Relaxed structures: Cc Cu2SiS3(010) on Fm-3m Cs2TeCl6(110)

2 cells of Cu2SiS3(010) on 1 of Cs2TeCl6(110), with [101] along [1-10]; the film is strained by +2.1% and −0.1% in the plane and −1.0% along its normal. The learned potential PET-MAD placed the film on the substrate, for up to three pairs of terminations. DFT then relaxed up to 6 Å on each side of the interface, with the rest of the substrate held and the rest of the film rigid, and the same atoms of each slab alone.

The interface (30 Cl, 10 Cs, 32 Cu, 48 S, 16 Si and 5 Te atoms), relaxed in r2SCAN+rVV10:
141
Lattice="7.3418 0 0 0 10.3828 0 0 0 53.76" pbc="T T F"
Cl 1.858 0 6.617
Cl 5.487 0.002 6.619
Te 0.002 -0.001 8.318
Cl 7.341 2.558 8.387
Cl 7.338 7.821 8.378
Cs 3.675 2.466 8.487
Cs 3.675 7.914 8.479
Cl 1.881 5.19 10.227
Cl 5.457 5.191 10.222
Cl 1.79 10.376 10.204
Cl 5.554 10.378 10.204
Cs 0 2.596 12.066
Cl 3.671 2.641 12.066
Te 3.671 5.191 12.066
Cl 3.671 7.742 12.066
Cs 0 7.787 12.066
Cl 1.803 0 13.933
Cl 5.539 0 13.933
Cl 1.868 5.191 13.869
Cl 5.474 5.191 13.869
Te 0 0 15.736
Cl 0 2.55 15.736
Cs 3.671 2.596 15.736
Cl 0 7.833 15.736
Cs 3.671 7.787 15.736
Cl 1.803 0 17.54
Cl 5.539 0 17.54
Cl 1.868 5.191 17.604
Cl 5.474 5.191 17.604
Cl 3.658 2.642 19.413
Cs 7.316 2.605 19.37
Te 3.665 5.196 19.415
Cl 3.658 7.747 19.404
Cs 7.319 7.784 19.383
Cl 1.787 0.012 21.228
Cl 1.89 5.199 21.237
Cl 5.494 5.2 21.22
Cl 5.557 10.381 21.268
Cl 0.117 2.55 22.879
Cl 0.156 7.869 22.924
Te 0.137 0.012 23.046
Cs 3.775 2.609 23.1
Cs 3.799 7.79 23.11
Cl 1.967 0.034 24.688
Cl 5.452 0.033 25.1
S 7.297 2.839 26.446
S 3.437 2.749 26.637
S 3.779 7.94 26.62
S 7.225 7.897 26.628
Si 5.526 9.088 26.916
Cu 1.822 8.884 27.168
Cu 5.384 3.601 27.294
Si 1.662 3.572 27.393
Cu 0.082 1.662 28.384
S 1.76 5.369 28.445
S 5.585 0.159 28.458
Cu 3.725 1.469 28.543
Cu 3.606 6.718 28.523
Cu 7.236 6.711 28.572
S 1.822 0.155 28.69
S 5.418 5.327 28.72
Cu 1.76 4.09 30.329
Cu 5.441 9.302 30.35
S 7.227 2.782 30.425
Si 5.59 4.103 30.409
S 3.573 7.995 30.42
Si 1.925 9.299 30.394
S 3.726 2.836 30.475
S 0.052 8.038 30.477
S 5.397 0.196 32.249
S 1.882 0.259 32.163
S 1.726 5.387 32.249
S 5.553 5.45 32.163
Si 3.758 1.504 32.255
Cu 7.27 1.493 32.288
Si 0.087 6.696 32.255
Cu 3.599 6.685 32.288
S 3.601 2.737 33.947
S 7.272 7.929 33.947
Cu 5.423 4.093 34.016
Cu 1.752 9.285 34.016
Cu 1.753 4.094 34.122
Cu 5.424 9.285 34.122
S 7.274 2.736 34.192
S 3.603 7.928 34.192
S 1.728 0.192 35.891
Si 0.09 1.502 35.882
Cu 3.597 1.498 35.851
S 5.399 5.384 35.891
Si 3.761 6.694 35.882
Cu 7.267 6.689 35.851
S 5.551 0.262 35.975
S 1.88 5.453 35.975
S 0.047 2.855 37.642
S 3.718 8.046 37.642
S 3.561 2.792 37.728
Si 1.922 4.1 37.733
S 7.232 7.983 37.728
Si 5.593 9.291 37.733
Cu 5.435 4.089 37.766
Cu 1.764 9.28 37.766
S 5.437 0.142 39.426
S 1.766 5.333 39.426
Cu 7.258 1.498 39.495
Cu 3.588 6.689 39.495
Cu 3.589 1.498 39.601
Cu 7.26 6.69 39.601
S 1.767 0.141 39.67
S 5.438 5.332 39.67
Cu 1.761 4.094 41.33
Cu 5.432 9.285 41.33
S 7.234 2.788 41.37
Si 5.596 4.098 41.361
S 3.564 7.979 41.37
Si 1.925 9.289 41.361
S 3.716 2.858 41.453
S 0.045 8.049 41.453
S 1.893 0.259 43.128
S 5.563 5.45 43.128
S 5.397 0.21 43.188
Si 3.753 1.525 43.229
S 1.726 5.402 43.188
Si 0.082 6.716 43.229
Cu 7.279 1.508 43.304
Cu 3.608 6.699 43.304
S 3.616 2.767 44.906
S 7.287 7.959 44.906
Cu 5.47 4.144 45.057
Cu 1.799 9.335 45.057
S 0.005 2.79 45.18
Cu 1.861 4.284 45.195
S 3.676 7.981 45.18
Cu 5.532 9.475 45.195
Cu 3.622 1.02 46.297
Si 7.277 1.042 46.318
Si 3.606 6.233 46.318
Cu 7.293 6.212 46.297
S 1.679 0.165 47.003
S 5.35 5.357 47.003
S 5.552 0.263 47.149
S 1.881 5.455 47.149

The strained slab of Cc Cu2SiS3(010) alone (32 Cu, 48 S and 16 Si atoms), relaxed in r2SCAN+rVV10:
96
Lattice="7.3418 0 0 0 10.3828 0 0 0 34.56" pbc="T T F"
S 7.321 2.828 6.938
S 3.764 7.996 7.001
S 3.468 2.72 7.093
S 7.243 7.943 7.079
Si 1.713 3.581 7.81
Cu 5.396 3.606 7.77
Cu 1.838 8.798 7.784
Si 5.5 8.812 7.8
S 5.564 0.201 8.916
Cu 0.1 1.686 8.889
S 1.79 5.366 8.911
Cu 3.636 6.787 8.935
Cu 3.669 1.502 9.032
Cu 7.245 6.718 9.011
S 1.808 0.15 9.201
S 5.422 5.331 9.198
Cu 1.759 4.104 10.808
Cu 5.425 9.307 10.795
S 7.232 2.789 10.919
Si 5.59 4.104 10.889
S 3.568 7.981 10.911
Si 1.925 9.295 10.892
S 3.724 2.84 10.97
S 0.055 8.033 10.971
S 1.88 0.25 12.652
S 5.394 0.187 12.738
Si 3.755 1.495 12.744
S 1.724 5.378 12.738
S 5.551 5.441 12.652
Si 0.084 6.686 12.744
Cu 7.268 1.484 12.776
Cu 3.597 6.676 12.776
S 3.599 2.728 14.436
S 7.27 7.919 14.436
Cu 5.421 4.084 14.505
Cu 1.75 9.276 14.505
Cu 1.751 4.085 14.611
Cu 5.422 9.276 14.611
S 7.271 2.727 14.68
S 3.6 7.919 14.68
Cu 3.594 1.489 16.34
Cu 7.265 6.68 16.34
S 1.726 0.183 16.38
Si 0.087 1.493 16.371
S 5.397 5.375 16.38
Si 3.758 6.684 16.371
S 5.549 0.253 16.463
S 1.878 5.444 16.463
S 0.044 2.845 18.131
S 3.715 8.037 18.131
S 3.559 2.782 18.216
Si 1.92 4.091 18.222
S 7.23 7.974 18.216
Si 5.59 9.282 18.222
Cu 5.433 4.08 18.255
Cu 1.762 9.271 18.255
S 5.434 0.132 19.915
S 1.764 5.324 19.915
Cu 7.256 1.488 19.983
Cu 3.585 6.68 19.983
Cu 3.586 1.489 20.09
Cu 7.257 6.68 20.09
S 1.765 0.132 20.159
S 5.436 5.323 20.159
Cu 1.759 4.084 21.818
Si 5.594 4.088 21.849
Si 1.923 9.28 21.849
Cu 5.43 9.276 21.818
S 3.713 2.848 21.942
S 7.232 2.779 21.859
S 0.042 8.04 21.942
S 3.561 7.97 21.859
S 1.89 0.25 23.617
S 5.561 5.441 23.617
S 5.395 0.201 23.677
Si 3.75 1.515 23.717
S 1.724 5.392 23.677
Si 0.08 6.707 23.717
Cu 7.276 1.498 23.793
Cu 3.605 6.69 23.793
S 3.614 2.758 25.395
S 7.285 7.949 25.395
Cu 5.468 4.135 25.546
Cu 1.797 9.326 25.546
S 0.003 2.781 25.669
Cu 1.858 4.274 25.684
S 3.674 7.972 25.669
Cu 5.529 9.466 25.684
Cu 3.62 1.011 26.786
Si 7.275 1.032 26.807
Si 3.604 6.224 26.807
Cu 7.291 6.202 26.786
S 1.676 0.156 27.492
S 5.347 5.347 27.492
S 5.55 0.254 27.638
S 1.879 5.445 27.638
